Relaxed crystal structures

BaNi2Sc8O15 (Cmc21), relaxed in r2SCAN+U:
{"group": "Cmc2_1", "cell": {"a": 11.98, "b": 10.741, "c": 9.735}, "sites": [["Ba", "4a", 0, 0.2249, 0.0076], ["Ni", "8b", 0.2442, 0.088, 0.1008], ["Sc", "4a", 0, 0.0645, 0.353], ["Sc", "4a", 0, 0.4386, 0.6262], ["Sc", "8b", 0.13, 0.3319, 0.3429], ["Sc", "8b", 0.1322, 0.1632, 0.637], ["Sc", "8b", 0.2365, 0.4125, 0.8744], ["O", "4a", 0, 0.1003, 0.7518], ["O", "4a", 0, 0.2468, 0.4853], ["O", "4a", 0, 0.395, 0.2236], ["O", "8b", 0.1257, 0.4819, 0.4825], ["O", "8b", 0.1283, 0.015, 0.4917], ["O", "8b", 0.1277, 0.3383, 0.7278], ["O", "8b", 0.1294, 0.1583, 0.2456], ["O", "8b", 0.2457, 0.248, 0.4874], ["O", "8b", 0.247, 0.4318, 0.2384]]}

BaGd2NiO5 (Immm), relaxed in r2SCAN+U:
{"group": "Immm", "cell": {"a": 3.799, "b": 5.823, "c": 11.474}, "sites": [["Ba", "2a", 0, 0, 0], ["Gd", "4j", 0.5, 0, 0.2969], ["Ni", "2c", 0.5, 0.5, 0], ["O", "2d", 0.5, 0, 0.5], ["O", "8l", 0, 0.2408, 0.3527]]}

Pr2NiMnO6 (P21/c), relaxed in r2SCAN+U:
{"group": "P2_1/c", "cell": {"a": 5.464, "b": 5.48, "c": 9.447, "beta": 125.21}, "sites": [["Pr", "4e", 0.2579, 0.0371, 0.7497], ["Ni", "2a", 0, 0, 0], ["Mn", "2d", 0.5, 0, 0.5], ["O", "4e", 0.1856, 0.0125, 0.2586], ["O", "4e", 0.2664, 0.7105, 0.039], ["O", "4e", 0.331, 0.2255, 0.0399]]}

Ba3NiTa2O9 (P-3m1), relaxed in r2SCAN+U:
{"group": "P-3m1", "cell": {"a": 5.764, "c": 7.091}, "sites": [["Ba", "1a", 0, 0, 0], ["Ba", "2d", "1/3", "2/3", 0.3387], ["Ni", "1b", 0, 0, 0.5], ["Ta", "2d", "1/3", "2/3", 0.8233], ["O", "3e", 0.5, 0, 0], ["O", "6i", 0.1715, 0.8285, 0.6751]]}

BaNd2NiO5 (Immm), relaxed in r2SCAN+U:
{"group": "Immm", "cell": {"a": 3.837, "b": 5.942, "c": 11.739}, "sites": [["Ba", "2a", 0, 0, 0], ["Nd", "4j", 0.5, 0, 0.2975], ["Ni", "2c", 0.5, 0.5, 0], ["O", "2d", 0.5, 0, 0.5], ["O", "8l", 0, 0.2415, 0.3558]]}

Ba2NiUO6 (Fm-3m), relaxed in r2SCAN+U:
{"group": "Fm-3m", "cell": {"a": 8.351}, "sites": [["Ba", "8c", 0.25, 0.25, 0.25], ["Ni", "4a", 0, 0, 0], ["U", "4b", 0.5, 0.5, 0.5], ["O", "24e", 0.2509, 0, 0]]}

Ba2LuTaO6 (Fm-3m), relaxed in r2SCAN+U:
{"group": "Fm-3m", "cell": {"a": 8.385}, "sites": [["Ba", "8c", 0.25, 0.25, 0.25], ["Lu", "4a", 0, 0, 0], ["Ta", "4b", 0.5, 0.5, 0.5], ["O", "24e", 0.2621, 0, 0]]}

Y4NiMn3O12 (P-1), relaxed in r2SCAN+U:
{"group": "P-1", "cell": {"a": 5.24, "b": 5.618, "c": 7.535, "alpha": 89.95, "beta": 90.64, "gamma": 90.61}, "sites": [["Y", "2i", 0.0197, 0.4227, 0.2454], ["Y", "2i", 0.4815, 0.9285, 0.2486], ["Ni", "1a", 0, 0, 0], ["Mn", "1b", 0, 0, 0.5], ["Mn", "1e", 0.5, 0.5, 0], ["Mn", "1h", 0.5, 0.5, 0.5], ["O", "2i", 0.1069, 0.966, 0.7441], ["O", "2i", 0.2038, 0.6857, 0.0519], ["O", "2i", 0.2059, 0.6799, 0.4424], ["O", "2i", 0.3037, 0.1874, 0.4464], ["O", "2i", 0.3188, 0.2084, 0.0573], ["O", "2i", 0.3882, 0.4617, 0.7591]]}

CaNiSi2O6 (C2/c), relaxed in r2SCAN+U:
{"group": "C2/c", "cell": {"a": 9.762, "b": 8.891, "c": 5.24, "beta": 105.93}, "sites": [["Ca", "4e", 0, 0.2023, 0.25], ["Ni", "4e", 0, 0.5908, 0.25], ["Si", "8f", 0.2128, 0.0931, 0.7718], ["O", "8f", 0.1161, 0.413, 0.1431], ["O", "8f", 0.1395, 0.2511, 0.6799], ["O", "8f", 0.1485, 0.0186, 0.0064]]}

Mg2Ni2Ta2O9 (P-3c1), relaxed in r2SCAN+U:
{"group": "P-3c1", "cell": {"a": 5.145, "c": 13.957}, "sites": [["Mg", "4d", "1/3", "2/3", 0.1909], ["Ni", "4d", "1/3", "2/3", 0.4878], ["Ta", "4c", 0, 0, 0.1422], ["O", "6f", 0.2884, 0, 0.25], ["O", "12g", 0.0261, 0.3473, 0.5844]]}

Tb2NiMnO6 (P21/c), relaxed in r2SCAN+U:
{"group": "P2_1/c", "cell": {"a": 5.236, "b": 5.545, "c": 9.125, "beta": 124.62}, "sites": [["Tb", "4e", 0.2307, 0.0696, 0.7491], ["Ni", "2a", 0, 0, 0], ["Mn", "2d", 0.5, 0, 0.5], ["O", "4e", 0.1543, 0.1887, 0.4501], ["O", "4e", 0.2613, 0.7093, 0.4458], ["O", "4e", 0.3601, 0.0318, 0.2581]]}
